Relaxed structures: amorphous Co71B15W14

A learned potential made each cell by melting and quenching, and DFT then relaxed it at 0 K.

A cell of the glass, with its volume free (15 B, 71 Co and 14 W atoms), relaxed in r2SCAN:
100
Lattice="10.2327 0 0 0 10.2327 0 0 0 10.2327" pbc="T T T"
Co 3.611 5.905 0.166
Co 3.326 9.66 0.237
Co 7.919 9.966 0.201
Co 0.581 10.185 0.175
Co 8.807 1.841 0.341
Co 1.145 2.455 0.368
W 1.823 7.806 0.453
Co 4.856 3.579 0.606
Co 6.031 5.628 0.831
Co 7.252 7.585 0.834
Co 9.52 8.253 0.776
W 1.44 4.78 1.232
Co 4.696 7.687 1.305
W 9.124 5.846 1.424
Co 4.7 0.653 1.665
B 0.102 1.394 1.709
W 7.285 3.76 1.807
Co 2.069 0.66 1.863
Co 7.068 1.038 2.047
Co 3.127 2.884 2.006
Co 9.705 3.304 2.22
Co 9.103 10.096 2.161
Co 6.451 9.023 2.443
Co 0.843 8.782 2.545
B 1.287 2.539 2.579
W 4.295 5.04 2.616
Co 2.584 6.727 2.555
Co 3.485 9.1 2.727
Co 5.345 2.659 2.861
Co 6.705 6.499 2.933
Co 8.665 7.866 3.249
Co 0.439 6.563 3.366
Co 1.764 4.348 3.608
Co 0.276 1.136 3.686
Co 8.622 5.02 3.679
Co 4.688 7.372 3.838
Co 5.616 0.372 3.92
W 3.288 1.274 3.878
B 1.752 9.949 3.89
W 7.747 2.305 4.088
Co 8.163 10.136 4.268
W 6.1 4.643 4.542
Co 2.308 8.085 4.534
Co 10.138 3.277 4.604
Co 3.781 3.504 4.672
B 5.489 2.202 4.789
Co 6.613 8.444 4.833
Co 0.075 9.271 4.852
W 3.15 5.825 5.203
B 9.553 7.438 5.153
Co 7.791 6.481 5.414
Co 4.397 9.244 5.391
Co 0.084 5.604 5.451
Co 1.721 2.192 5.585
B 1.52 4.207 5.672
Co 9.53 1.228 6.035
W 8.335 4.007 6.019
Co 2.189 10.052 5.988
Co 6.51 0.488 6.069
Co 5.377 6.716 6.114
Co 4.095 1.524 6.186
Co 6.265 2.846 6.429
B 4.759 4.456 6.379
Co 0.889 7.761 6.53
W 8.491 8.941 6.583
Co 3.294 7.838 6.836
Co 2.923 3.67 6.971
B 0.389 9.794 6.959
Co 0.209 3.653 7.251
Co 1.66 5.634 7.3
B 7.135 7.047 7.298
Co 6.527 5.071 7.447
Co 5.846 8.697 7.354
Co 9.093 6.273 7.488
Co 4.016 5.659 7.887
W 1.917 1.626 8.03
Co 8.321 2.365 8.021
W 4.304 0.177 8.177
B 8.382 4.389 8.214
Co 7.079 0.397 8.314
W 4.857 2.844 8.326
B 1.959 7.275 8.413
Co 1.948 9.421 8.366
Co 9.56 0.34 8.477
Co 0.027 8.225 8.675
B 10.177 2.276 8.904
Co 7.852 8.227 8.867
Co 5.772 6.904 9.006
Co 3.814 7.952 9.038
B 1.018 3.811 9.067
B 5.348 4.892 9.276
Co 2.901 3.98 9.399
Co 7.734 5.777 9.455
Co 0.809 5.926 9.462
Co 6.983 3.551 9.557
B 9.286 6.829 9.602
Co 9.434 4.014 9.893
Co 5.727 9.209 10.016
Co 6.086 1.477 10.175
Co 3.394 1.702 10.157

A cell of the glass, with its volume free (15 B, 71 Co and 14 W atoms), relaxed in r2SCAN:
100
Lattice="10.2307 0 0 0 10.2307 0 0 0 10.2307" pbc="T T T"
B 1.589 4.065 0.003
W 6.053 6.925 0.037
Co 3.887 8.095 0.064
W 1.412 0.181 0.168
Co 3.944 0.312 0.297
Co 9.627 4.51 0.445
Co 7.519 9.325 0.436
Co 1.643 7.63 0.569
Co 9.835 8.776 0.732
B 5.58 9.335 0.684
Co 6.183 1.226 0.814
B 4.338 2.267 0.906
W 9.007 1.063 1.143
Co 5.423 4.343 1.087
Co 7.636 5.26 1.301
B 7.893 7.502 1.268
Co 0.836 2.741 1.579
Co 3.183 3.801 1.726
Co 9.664 6.642 1.661
W 1.418 5.44 1.824
B 4.425 8.831 1.837
Co 2.742 1.486 2.004
Co 7.576 2.872 2.133
W 3.849 6.668 2.207
Co 2.587 9.292 2.195
B 5.979 6.056 2.361
Co 6.278 8.262 2.352
Co 0.516 0.148 2.694
Co 8.637 8.908 2.738
Co 7.185 0.543 2.773
Co 5.16 2.579 2.777
Co 4.796 0.276 2.854
Co 9.3 4.316 2.968
Co 0.861 7.95 3.001
Co 7.978 6.553 3.233
Co 6.74 4.512 3.456
B 3.065 2.803 3.582
Co 1.523 4.046 3.733
W 0.002 2.151 3.915
W 4.332 4.704 3.897
Co 4.27 8.464 3.879
Co 2.651 0.805 4.133
B 10.002 9.167 4.245
Co 2.086 6.432 4.31
Co 9.991 6.052 4.371
Co 5.977 6.855 4.353
Co 6.348 9.293 4.55
Co 8.594 0.352 4.625
Co 8.049 2.883 4.697
Co 6.269 1.435 4.802
Co 2.397 8.84 4.925
B 4.545 0.268 5.007
Co 8.37 8.001 4.976
B 6.005 3.492 5.092
Co 4.144 2.468 5.234
Co 0.7 0.239 5.45
Co 4.008 6.649 5.515
W 7.636 5.302 5.585
Co 9.979 4.046 5.679
Co 0.446 7.905 5.676
Co 1.658 2.419 5.784
Co 2.592 4.589 5.782
Co 3.056 0.514 6.444
B 5.737 6.381 6.381
Co 4.539 8.879 6.354
Co 7.162 0.079 6.549
Co 4.991 4.576 6.545
Co 6.757 8.024 6.613
W 9.412 1.844 6.819
Co 9.257 9.428 6.808
Co 0.715 5.763 6.871
Co 2.406 7.333 6.94
B 1.599 9.27 6.853
Co 5.219 1.222 7.051
Co 9.002 6.874 7.128
W 7.114 3.216 7.192
Co 3.454 2.825 7.522
Co 1.201 3.634 7.81
Co 1.335 0.895 7.949
Co 6.906 5.993 7.934
Co 3.008 5.133 8.001
Co 4.603 7.006 8.077
Co 9.016 4.518 8.2
B 3.566 0.896 8.534
Co 7.907 8.51 8.533
Co 2.892 9.193 8.47
W 0.514 8.213 8.562
W 5.482 9.49 8.702
W 7.418 1.098 8.797
Co 5.259 4.543 8.958
B 2.578 7.092 8.965
Co 9.497 0.026 9.065
Co 5.109 2.245 9.23
Co 0.887 5.75 9.275
W 10.097 2.429 9.45
B 7.363 5.029 9.55
Co 8.738 6.644 9.681
Co 2.607 2.369 9.816
Co 7.494 3.163 10.063
Co 3.369 5.624 10.211

A cell of the glass, with its volume free (15 B, 71 Co and 14 W atoms), relaxed in r2SCAN:
100
Lattice="10.2206 0 0 0 10.2206 0 0 0 10.2206" pbc="T T T"
Co 8.299 4.896 0.298
Co 8.591 9.277 0.406
Co 9.808 6.823 0.728
Co 1.98 9.975 0.777
B 0.078 4.907 0.993
Co 1.823 3.759 1.057
Co 6.27 8.995 1.053
B 5.638 2.371 1.158
Co 7.43 1.143 1.335
W 3.539 1.553 1.385
B 2.51 8.159 1.394
Co 1.704 6.247 1.476
W 9.464 2.94 1.622
Co 10.035 0.453 1.763
Co 7.004 3.624 1.83
W 4.406 4.389 1.842
Co 6.471 6.141 1.812
Co 4.112 7.028 1.764
Co 0.565 8.445 1.93
B 1.279 1.907 2.076
Co 8.35 7.825 2.303
Co 3.892 9.359 2.274
Co 8.773 5.314 2.621
Co 5.633 0.454 2.81
Co 8.113 10.008 3.18
Co 5.15 2.624 3.276
Co 2.643 2.891 3.284
Co 2.438 5.181 3.25
Co 2.38 7.679 3.431
W 6.102 8.238 3.42
B 8.551 3.563 3.544
W 2.07 0.32 3.594
Co 7.411 1.936 3.671
Co 10.007 1.749 3.777
B 7.722 6.623 3.803
W 0.048 6.752 3.85
Co 4.432 6.296 3.911
W 6.503 4.634 3.981
Co 10.195 9.355 4.112
Co 0.089 4.171 4.317
Co 3.964 1.356 4.889
W 4.064 8.976 4.932
Co 6.423 0.069 5.048
Co 8.293 8.228 5.016
W 4.029 4.035 5.063
B 0.553 0.812 5.442
Co 1.838 5.618 5.38
Co 6.278 6.724 5.369
Co 1.777 2.6 5.454
Co 8.508 5.671 5.472
Co 8.157 3.355 5.55
Co 1.877 7.993 5.618
Co 8.667 0.808 5.703
Co 5.988 2.316 5.715
B 9.971 2.433 5.746
Co 4.027 6.486 6.239
Co 2.295 0.17 6.315
Co 6.201 4.67 6.468
Co 0.005 6.859 6.526
Co 0 9.236 6.534
Co 5.979 8.612 6.598
B 7.849 9.4 6.62
B 2.477 4.241 6.78
W 0.166 4.29 6.909
Co 3.574 2.501 7.104
W 4.593 0.312 7.311
Co 8.082 7.414 7.332
Co 6.897 0.784 7.501
Co 3.387 8.343 7.526
B 1.371 8 7.643
W 0.61 1.62 7.697
Co 8.483 2.492 7.668
Co 4.229 4.752 7.879
Co 2.034 6.005 7.853
Co 5.872 6.632 7.87
Co 5.845 2.902 7.99
Co 7.888 4.81 8.057
Co 8.911 10.068 8.201
B 3.854 6.742 8.601
Co 1.628 9.737 8.598
Co 2.109 3.61 8.733
Co 9.822 5.943 8.727
Co 9.967 8.199 8.908
Co 6.476 9.008 8.862
Co 3.067 1.276 9.046
Co 10.023 3.653 9.394
B 7.388 0.446 9.578
Co 4.241 3.162 9.737
Co 2.006 7.591 9.682
Co 5.502 0.994 9.808
Co 9.122 1.429 9.848
Co 7.284 2.81 9.768
Co 5.972 4.843 9.829
B 1.271 5.317 9.823
W 7.629 7.049 9.811
W 4.034 9.192 9.869
Co 3.329 5.401 10.024
B 0.165 10.022 9.977
Co 5.21 7.095 10.058
Co 1.14 1.764 10.202

A cell of the glass, with its volume free (15 B, 71 Co and 14 W atoms), relaxed in r2SCAN:
100
Lattice="10.2399 0 0 0 10.2399 0 0 0 10.2399" pbc="T T T"
B 3.456 2.018 0.072
Co 4.183 5.173 0.263
Co 4.131 0.182 0.356
Co 0.683 5.362 0.458
B 4.047 7.07 0.63
Co 9.7 7.391 0.64
Co 5.145 2.997 0.914
Co 2.519 3.636 0.936
Co 6.383 4.874 0.921
Co 6.442 0.806 1.117
Co 9.06 1.147 1.089
Co 7.963 9.196 1.121
W 1.732 0.907 1.168
Co 0.085 3.06 1.16
Co 7.362 6.99 1.233
W 2.462 8.597 1.311
Co 5.359 8.65 1.438
Co 8.798 4.89 1.515
Co 2.619 6.13 1.895
B 0.794 7.042 2.006
Co 7.331 2.672 2.276
Co 0.017 9.12 2.301
Co 3.81 1.8 2.4
Co 5.112 6.491 2.359
B 3.936 10.06 2.366
Co 3.963 4.347 2.688
Co 0.631 4.968 2.79
Co 8.214 0.308 3.136
Co 0.165 1.227 3.123
Co 1.751 2.885 3.102
Co 9.267 6.812 3.172
Co 6.906 8.145 3.213
Co 5.877 0.153 3.288
Co 9.287 3.255 3.299
W 7.08 5.086 3.34
Co 2.146 10.151 3.46
Co 4.043 8.506 3.607
B 3.603 6.598 3.68
B 8.928 8.63 3.841
W 5.55 2.833 3.89
W 1.55 7.701 4.013
Co 2.401 5.236 4.442
Co 4.08 0.752 4.642
B 7.707 3.161 4.556
Co 4.919 5.354 4.635
B 0.344 5.958 4.67
Co 3.302 3.067 4.848
Co 0.133 9.638 4.977
Co 9.155 1.466 5.068
Co 8.81 5.133 5.093
Co 7.087 6.872 5.12
Co 1.455 1.387 5.204
W 0.585 3.707 5.193
Co 7.782 9.445 5.229
Co 6.815 1.446 5.434
W 5.436 8.893 5.424
Co 3.574 7.081 5.752
Co 6.493 4.19 5.97
W 9.397 7.468 5.985
W 2.522 9.333 6.11
B 3.093 1.331 6.328
Co 8.581 3.18 6.456
B 4.438 0.229 6.626
Co 4.871 2.345 6.698
Co 3.886 4.612 6.682
W 1.462 6.048 6.705
B 0.112 2.126 6.795
Co 5.634 6.301 6.884
Co 2.219 2.984 7.024
Co 6.954 8.132 7.213
W 8.966 10.189 7.236
Co 7.978 5.698 7.267
Co 6.327 0.161 7.384
Co 1.098 0.616 7.543
Co 0.08 4.116 7.666
B 2.629 7.773 7.701
Co 0.657 8.455 7.7
Co 7.032 2.397 7.828
Co 4.514 8.585 7.765
Co 3.49 1.052 8.322
B 8.378 3.956 8.396
Co 3.841 6.223 8.369
Co 6.044 4.5 8.636
Co 10.126 6.274 8.609
Co 9.36 2.064 8.662
Co 3.923 3.437 8.865
Co 2.016 4.786 8.89
W 8.452 8.101 8.924
Co 2.439 9.391 9.099
Co 5.529 1.674 9.305
W 1.413 2.388 9.257
Co 7.777 0.558 9.386
Co 5.835 6.941 9.506
Co 6.083 9.315 9.517
B 9.686 4.041 9.649
Co 1.966 7.082 9.598
Co 8.098 5.573 9.653
W 0.064 9.808 9.835
B 4.148 8.458 9.855
Co 7.693 3.044 10.217
